Relaxed structures: Si0.84375Ge0.15625/Ge on Si0.75Ge0.25(001)

Each layer is strained to the substrate's lattice, and an alloy is one quasirandom cell.

A superlattice of the two layers (Ge56Si40), relaxed in r2SCAN:
96
Lattice="7.7584 0 0 0 7.7584 0 0 0 33.6408" pbc="T T T"
Si 0.001 0 0.71
Ge 3.879 0.006 0.706
Si 0.024 3.879 0.688
Si 3.854 3.875 0.679
Si 1.943 3.875 2.047
Ge 5.815 3.876 2.048
Si 1.917 0.003 2.072
Si 5.842 0.004 2.073
Si 1.937 1.943 3.414
Si 5.822 1.92 3.435
Si 1.96 5.815 3.395
Si 5.798 5.838 3.416
Si 0.003 1.939 4.771
Si 3.876 1.936 4.765
Ge 0.003 5.819 4.777
Si 3.875 5.823 4.771
Si 0.003 0.029 6.143
Si 3.876 0.006 6.121
Si 0 3.85 6.136
Si 3.879 3.874 6.115
Si 1.943 0.012 7.476
Si 5.815 0.012 7.476
Si 1.939 3.868 7.47
Si 5.819 3.868 7.47
Si 1.939 1.94 8.836
Si 5.819 1.944 8.842
Si 1.934 5.819 8.788
Si 5.824 5.816 8.794
Si 0.004 1.937 10.196
Si 3.876 1.96 10.174
Ge 0.003 5.822 10.194
Ge 3.875 5.797 10.17
Si 0.001 0.025 11.579
Ge 3.879 0.03 11.574
Si 0.024 3.854 11.557
Si 3.855 3.85 11.551
Si 1.918 0.012 12.942
Si 5.84 0.013 12.944
Si 1.942 3.866 12.92
Ge 5.815 3.866 12.921
Si 1.936 1.942 14.296
Si 5.822 1.919 14.318
Si 1.962 5.815 14.254
Si 5.796 5.838 14.276
Si 0.004 1.941 15.648
Si 3.875 1.935 15.639
Ge 0.004 5.817 15.631
Si 3.875 5.823 15.626
Ge 3.879 3.881 17.023
Ge 3.874 7.756 17.031
Ge 0.006 0.023 17.055
Ge 0 3.855 17.056
Ge 1.946 0.002 18.495
Ge 5.813 0.002 18.486
Ge 1.947 3.876 18.489
Ge 5.811 3.876 18.488
Ge 1.945 1.941 19.936
Ge 5.814 1.939 19.933
Ge 1.942 5.817 19.932
Ge 5.817 5.819 19.929
Ge 0 1.94 21.374
Ge 3.88 1.94 21.382
Ge 0 5.818 21.373
Ge 3.88 5.818 21.376
Ge 0 -0.001 22.819
Ge 0 3.879 22.819
Ge 3.88 3.88 22.822
Ge 3.879 7.757 22.822
Ge 1.939 0 24.264
Ge 5.819 0 24.264
Ge 1.939 3.879 24.265
Ge 5.819 3.879 24.265
Ge 1.94 1.939 25.709
Ge 5.818 1.94 25.708
Ge 1.94 5.819 25.709
Ge 5.819 5.819 25.708
Ge -0.001 1.939 27.151
Ge 3.88 1.94 27.154
Ge -0.001 5.82 27.151
Ge 3.88 5.819 27.154
Ge 3.881 0 28.6
Ge 7.757 0 28.596
Ge 0 3.879 28.593
Ge 3.879 3.879 28.6
Ge 1.935 3.881 30.04
Ge 5.824 3.881 30.041
Ge 1.938 7.757 30.038
Ge 5.821 7.757 30.047
Ge 1.932 1.938 31.478
Ge 5.826 1.944 31.486
Ge 1.934 5.821 31.484
Ge 5.824 5.815 31.493
Ge 0.004 1.936 32.947
Ge 3.875 1.962 32.913
Ge 0.004 5.822 32.948
Ge 3.875 5.799 32.924
